Relaxed structures: Al0.6875Ga0.3125P/Al0.4375Ga0.5625P on GaP(110)

Each layer is strained to the substrate's lattice, and an alloy is one quasirandom cell.

A superlattice of the two layers (Al36Ga28P64), relaxed in r2SCAN:
128
Lattice="7.6863 0 0 0 10.87 0 0 0 30.9012" pbc="T T T"
Al 0 0 0.97
Al 3.843 0 0.968
P 1.921 4.075 0.967
P 5.765 4.071 0.966
Al 3.846 5.434 0.966
Al 7.684 5.436 0.964
P 1.922 9.508 0.968
P 5.764 9.509 0.968
P 0 1.356 2.904
P 3.843 1.355 2.9
Al 1.922 2.719 2.901
Al 5.764 2.719 2.901
P 0 6.79 2.897
P 3.842 6.792 2.9
Al 1.919 8.155 2.903
Ga 5.764 8.155 2.903
Al 3.842 0.003 4.835
P 1.921 4.077 4.832
P 5.766 4.076 4.833
Ga 3.845 5.442 4.835
Al 7.685 5.442 4.832
P 1.923 9.508 4.834
P 5.763 9.509 4.834
Ga -0.001 10.866 4.836
P -0.001 1.356 6.766
P 3.844 1.356 6.767
Al 1.922 2.72 6.764
Al 5.764 2.72 6.764
P 0 6.791 6.766
P 3.844 6.793 6.768
Ga 1.921 8.154 6.764
Ga 5.766 8.155 6.764
Al 3.843 -0.001 8.698
P 1.92 4.075 8.699
P 5.766 4.073 8.699
Al 3.845 5.437 8.701
Al 7.685 5.441 8.699
P 1.923 9.507 8.699
P 5.764 9.508 8.698
Al 0.001 10.868 8.698
P 0 1.354 10.634
P 3.843 1.353 10.632
Al 1.922 2.72 10.634
Al 5.764 2.72 10.635
P 0 6.792 10.632
P 3.842 6.793 10.634
Al 1.919 8.155 10.633
Ga 5.765 8.155 10.633
Al 3.842 0.003 12.567
P 1.921 4.077 12.565
P 5.766 4.076 12.568
Ga 3.844 5.442 12.567
Al 7.685 5.442 12.565
P 1.923 9.507 12.565
P 5.762 9.508 12.564
Ga 7.685 10.866 12.568
P 0 1.359 14.497
P 3.844 1.356 14.499
Al 1.924 2.721 14.495
Al 5.763 2.72 14.498
P -0.001 6.79 14.499
P 3.844 6.793 14.498
Ga 1.921 8.154 14.496
Ga 5.766 8.153 14.493
Al 3.845 -0.001 16.429
Al 7.685 -0.001 16.426
P 1.921 4.074 16.429
P 5.767 4.074 16.43
Al 0.001 5.44 16.434
Ga 3.846 5.437 16.429
P 1.922 9.508 16.43
P 5.764 9.506 16.428
P 0 1.357 18.358
P 3.843 1.356 18.361
Al 1.923 2.721 18.363
Ga 5.763 2.72 18.365
P 0.001 6.791 18.365
P 3.843 6.792 18.363
Al 1.922 8.153 18.361
Al 5.765 8.15 18.36
Ga 3.846 0.006 20.294
Ga 7.684 0.006 20.293
P 1.922 4.075 20.291
P 5.765 4.075 20.292
Ga 3.845 5.434 20.292
Ga 7.685 5.433 20.294
P 1.923 9.513 20.288
P 5.764 9.511 20.288
P 0 1.361 22.221
P 3.843 1.359 22.221
Ga 1.923 2.721 22.216
Ga 5.763 2.72 22.217
P 0 6.793 22.219
P 3.842 6.793 22.217
Al 1.921 8.157 22.216
Ga 5.763 8.152 22.214
Al 3.845 0.001 24.149
Al 7.684 0.002 24.148
P 1.922 4.074 24.148
P 5.766 4.073 24.148
Al 0 5.436 24.148
Ga 3.846 5.434 24.146
P 1.921 9.51 24.149
P 5.765 9.507 24.148
P 3.844 1.357 26.08
P 7.685 1.359 26.078
Al 1.923 2.72 26.08
Ga 5.763 2.721 26.081
P 0 6.79 26.081
P 3.843 6.79 26.08
Al 1.922 8.153 26.081
Al 5.765 8.151 26.08
Ga 3.846 0.006 28.011
Ga 7.684 0.006 28.011
P 1.922 4.076 28.009
P 5.764 4.075 28.007
Ga 3.845 5.435 28.01
Ga 7.685 5.434 28.012
P 1.922 9.513 28.008
P 5.764 9.511 28.009
P -0.001 1.358 29.94
P 3.844 1.358 29.939
Ga 1.922 2.72 29.934
Ga 5.764 2.719 29.932
P 0 6.793 29.937
P 3.842 6.793 29.938
Al 1.921 8.157 29.934
Ga 5.764 8.154 29.936
